Relaxed surfaces of ScTi4N5 (C2/m)

Miller indices refer to the conventional cell with roughly a = 10.0 Å, b = 3.0 Å, c = 7.4 Å, beta = 119.5°. A slab's termination, or an adsorbate's site, needn't be the most stable one. Unless it was free, the lattice is the bulk crystal's, which may come from another functional.

A (31-2) slab with N5ScTi2 beyond the crystal's formula (N50Sc10Ti38), relaxed in r2SCAN:
98
Lattice="6.7732 0 0 0.0055 13.5297 0 0 0 23.5438" pbc="T T F"
Sc 5.984 2.063 7.411
N 5.62 4.244 7.441
Sc 6.107 8.782 7.436
N 5.409 10.871 7.434
N 1.272 2.648 7.536
N 0.071 6.743 7.499
N 4.027 8.118 7.472
N 1.417 9.511 7.467
N 2.694 12.159 7.502
N 6.77 13.485 7.487
Ti 2.017 0.766 7.638
N 4.019 1.144 7.558
Ti 0.782 4.701 7.629
N 2.727 5.58 7.576
Ti 4.749 6.005 7.591
Ti 3.356 10.15 7.646
Ti 0.721 11.534 7.635
Ti 4.718 12.818 7.628
Ti 2.071 7.453 7.658
Ti 0.02 0.044 9.623
N 2.023 0.682 9.632
Ti 3.986 1.409 9.599
N 6.078 1.98 9.612
Ti 1.4 2.722 9.564
Sc 5.394 4.012 9.608
N 0.73 4.733 9.621
Ti 2.742 5.332 9.615
N 4.756 6.112 9.559
Ti 0.063 6.771 9.618
N 2.056 7.435 9.643
Ti 4.049 8.133 9.633
N 6.116 8.74 9.596
Ti 1.37 9.477 9.638
N 3.367 10.147 9.634
Sc 5.446 10.793 9.648
N 0.714 11.515 9.633
Ti 2.696 12.162 9.649
N 4.736 12.88 9.592
N 3.343 3.369 9.745
N 4.064 1.387 11.725
N 4.077 8.146 11.743
Ti 6.146 8.782 11.717
Ti 3.38 10.128 11.735
Ti 2.004 0.703 11.752
Ti 6.117 2.037 11.809
N 1.347 2.699 11.763
Ti 3.351 3.383 11.827
N 5.42 4.018 11.801
Ti 0.714 4.704 11.77
N 2.677 5.408 11.767
Sc 4.749 6.082 11.772
N 0.047 6.757 11.777
Ti 2.01 7.46 11.773
N 1.377 9.466 11.781
N 5.433 10.777 11.819
Ti 0.72 11.461 11.792
N 2.683 12.17 11.779
Sc 4.751 12.847 11.772
N 0.047 13.524 11.764
N 6.154 8.796 13.799
Ti 0.027 0.002 13.894
N 2.01 0.649 13.911
Sc 4.051 1.371 13.896
N 6.13 2.018 13.909
Ti 1.354 2.688 13.906
N 3.381 3.424 13.948
Ti 5.448 4.031 13.911
N 0.668 4.73 13.901
Ti 2.661 5.393 13.926
Ti 6.756 6.833 13.929
N 1.994 7.432 13.923
Sc 4.103 8.152 13.936
N 3.419 10.185 13.932
Ti 5.511 10.756 13.945
N 0.701 11.482 13.912
Ti 2.704 12.121 13.921
N 4.741 6.052 13.984
Ti 1.324 9.443 13.979
N 4.766 12.814 13.952
Ti 2.003 0.63 15.909
Ti 6.141 2.014 15.898
Ti 0.653 4.712 15.886
Ti 1.942 7.464 15.915
Ti 0.707 11.398 15.906
Ti 4.784 12.876 15.916
N 0.03 0.005 16.041
N 2.653 5.421 16.045
Ti 4.748 6.16 15.952
N 6.77 6.585 15.968
N 1.451 9.516 16.008
N 5.478 11.02 15.986
N 4.088 1.293 16.109
N 1.307 2.654 16.076
Sc 3.39 3.383 16.108
N 5.47 4.046 16.071
N 3.877 7.921 16.103
Sc 3.513 10.101 16.133
N 2.733 12.209 16.056

A (31-2) slab with N10Ti8 beyond the crystal's formula (N50Sc8Ti40), relaxed in r2SCAN:
98
Lattice="6.7732 0 0 0.0055 13.5297 0 0 0 23.5438" pbc="T T F"
Sc 6.094 2.033 7.433
N 5.397 4.132 7.427
N 4.011 1.35 7.461
N 1.411 2.722 7.465
N 2.683 5.422 7.495
N 3.926 8.067 7.546
N 5.397 11.015 7.474
N 2.721 12.189 7.505
N 0.042 13.485 7.488
Ti 2.045 0.664 7.643
Ti 3.358 3.423 7.625
Ti 0.7 4.751 7.633
Ti 4.789 6.192 7.605
N 0.032 6.623 7.557
N 1.527 9.538 7.556
Ti 3.458 10.075 7.635
Ti 0.698 11.439 7.623
Ti 4.748 12.829 7.61
Ti 1.964 7.474 7.657
Ti 0.035 0.023 9.626
N 2.045 0.659 9.637
Ti 4.043 1.378 9.623
N 6.103 1.985 9.611
Ti 1.365 2.653 9.636
N 3.359 3.396 9.598
Sc 5.443 4.05 9.636
N 0.724 4.738 9.624
Ti 2.692 5.431 9.622
N 4.739 6.138 9.571
Ti 6.759 6.855 9.609
N 2.037 7.444 9.641
Ti 4.129 8.151 9.616
Ti 1.322 9.416 9.614
N 3.375 10.138 9.626
Sc 5.474 10.761 9.626
N 0.732 11.487 9.621
Ti 2.704 12.173 9.627
N 4.749 12.887 9.582
N 6.118 8.743 9.759
Ti 2.008 0.693 11.743
N 4.071 1.385 11.727
Ti 3.349 3.373 11.679
Ti 2 7.449 11.74
N 4.066 8.148 11.743
Ti 6.116 2.038 11.786
N 1.344 2.701 11.772
N 5.431 4.017 11.801
Ti 0.724 4.715 11.804
N 2.671 5.417 11.775
Sc 4.749 6.082 11.772
N 0.053 6.748 11.769
N 1.38 9.464 11.772
Ti 3.381 10.127 11.758
N 5.426 10.779 11.817
Ti 0.715 11.471 11.801
N 2.68 12.168 11.782
Sc 4.751 12.847 11.772
N 0.049 13.526 11.762
Ti 6.148 8.792 11.865
N 3.379 3.421 13.785
N 1.992 0.677 13.923
Sc 4.023 1.404 13.917
N 6.122 2.027 13.918
Ti 1.402 2.749 13.93
Ti 5.368 4.014 13.928
N 0.687 4.721 13.903
Ti 2.739 5.309 13.935
Ti 0.032 6.733 13.922
N 2 7.426 13.919
Sc 4.054 8.115 13.908
N 6.138 8.768 13.946
Ti 1.359 9.511 13.908
N 3.394 10.179 13.933
Ti 5.454 10.787 13.921
N 0.679 11.506 13.907
Ti 2.689 12.142 13.918
Ti 0.025 13.521 13.917
N 4.758 6.026 13.973
N 4.753 12.807 13.962
Ti 2.025 0.725 15.92
Ti 6.039 2.089 15.909
Ti 0.76 4.691 15.887
Ti 4.708 5.972 15.938
Ti 2.024 7.413 15.911
Ti 6.139 8.742 15.919
Ti 0.679 11.5 15.901
Ti 4.755 12.865 15.934
N 1.197 2.627 15.988
N 5.571 4.097 15.998
N 2.692 5.541 15.987
N 0.041 6.742 16.048
N 0.008 13.506 16.039
N 4.1 1.15 16.07
N 4.101 8.033 16.117
N 1.313 9.442 16.079
Sc 3.403 10.132 16.11
N 5.487 10.815 16.083
N 2.687 12.209 16.056

A (31-2) slab with N3ScTi4 beyond the crystal's formula (N48Sc10Ti40), relaxed in r2SCAN:
98
Lattice="6.7732 0 0 0.0055 13.5297 0 0 0 23.5438" pbc="T T F"
N 4.025 1.355 7.426
Sc 6.134 1.925 7.427
N 2.771 5.395 7.449
N 6.766 6.668 7.447
Sc 6.129 8.814 7.445
N 5.413 10.887 7.433
N 1.379 2.737 7.452
N 4.032 8.107 7.472
N 1.417 9.484 7.481
N 2.717 12.165 7.478
N 0.029 13.467 7.474
Ti 2.072 0.647 7.646
Ti 3.26 3.309 7.623
Ti 0.858 4.819 7.622
Ti 4.683 6.213 7.604
Ti 3.359 10.142 7.643
Ti 0.724 11.536 7.64
Ti 4.71 12.818 7.607
Ti 2.046 7.432 7.653
Ti 0.027 0.015 9.642
N 2.042 0.668 9.648
Ti 4.066 1.364 9.618
N 6.106 1.983 9.613
Ti 1.35 2.671 9.642
N 3.35 3.375 9.622
N 0.726 4.738 9.637
Ti 2.714 5.423 9.633
N 4.751 6.13 9.583
Ti 0.03 6.78 9.632
Ti 4.065 8.133 9.649
N 6.114 8.751 9.627
N 3.354 10.147 9.636
N 0.723 11.495 9.644
Ti 2.702 12.187 9.648
N 4.752 12.88 9.583
Sc 5.441 4.038 9.66
N 2.051 7.443 9.655
Ti 1.362 9.436 9.658
Sc 5.442 10.798 9.658
N 4.068 1.39 11.723
Ti 3.347 3.366 11.72
Ti 2.011 0.68 11.754
Ti 6.135 2.028 11.79
N 1.359 2.699 11.764
N 5.423 4.007 11.782
Ti 0.718 4.724 11.785
N 2.678 5.404 11.783
Sc 4.749 6.082 11.772
N 0.046 6.76 11.761
Ti 2.006 7.44 11.759
N 4.074 8.158 11.762
Ti 6.15 8.799 11.824
N 1.365 9.465 11.78
Ti 3.362 10.136 11.754
N 5.429 10.775 11.821
Ti 0.713 11.484 11.79
N 2.681 12.172 11.781
Sc 4.751 12.847 11.772
N 0.049 13.522 11.763
N 2.001 0.669 13.9
Sc 4.055 1.366 13.886
N 6.143 2.018 13.908
Ti 1.362 2.728 13.885
N 3.383 3.414 13.917
Ti 5.432 4.032 13.895
N 0.673 4.722 13.889
Ti 2.694 5.385 13.912
Ti 0.01 6.741 13.91
N 1.998 7.426 13.907
Sc 4.056 8.126 13.883
N 6.147 8.79 13.921
Ti 1.374 9.493 13.902
N 3.391 10.182 13.931
Ti 5.431 10.8 13.925
N 0.682 11.497 13.896
Ti 2.696 12.15 13.902
Ti 0.027 13.508 13.895
N 4.746 6.034 13.961
N 4.751 12.814 13.961
Ti 2 0.628 15.904
Ti 6.138 2.022 15.901
Ti 0.678 4.733 15.891
Ti 4.814 5.951 15.94
Ti 1.866 7.346 15.922
Ti 6.238 8.855 15.921
Ti 0.651 11.517 15.898
Ti 4.793 12.876 15.937
N 0.007 -0.001 16.066
N 4.085 1.278 16.111
N 1.307 2.68 16.063
Sc 3.369 3.35 16.099
N 5.465 4.057 16.072
N 2.731 5.497 16.097
N 6.726 6.77 16.095
N 1.345 9.428 16.091
Sc 3.363 10.24 16.116
N 5.472 10.809 16.118
N 2.7 12.228 16.07
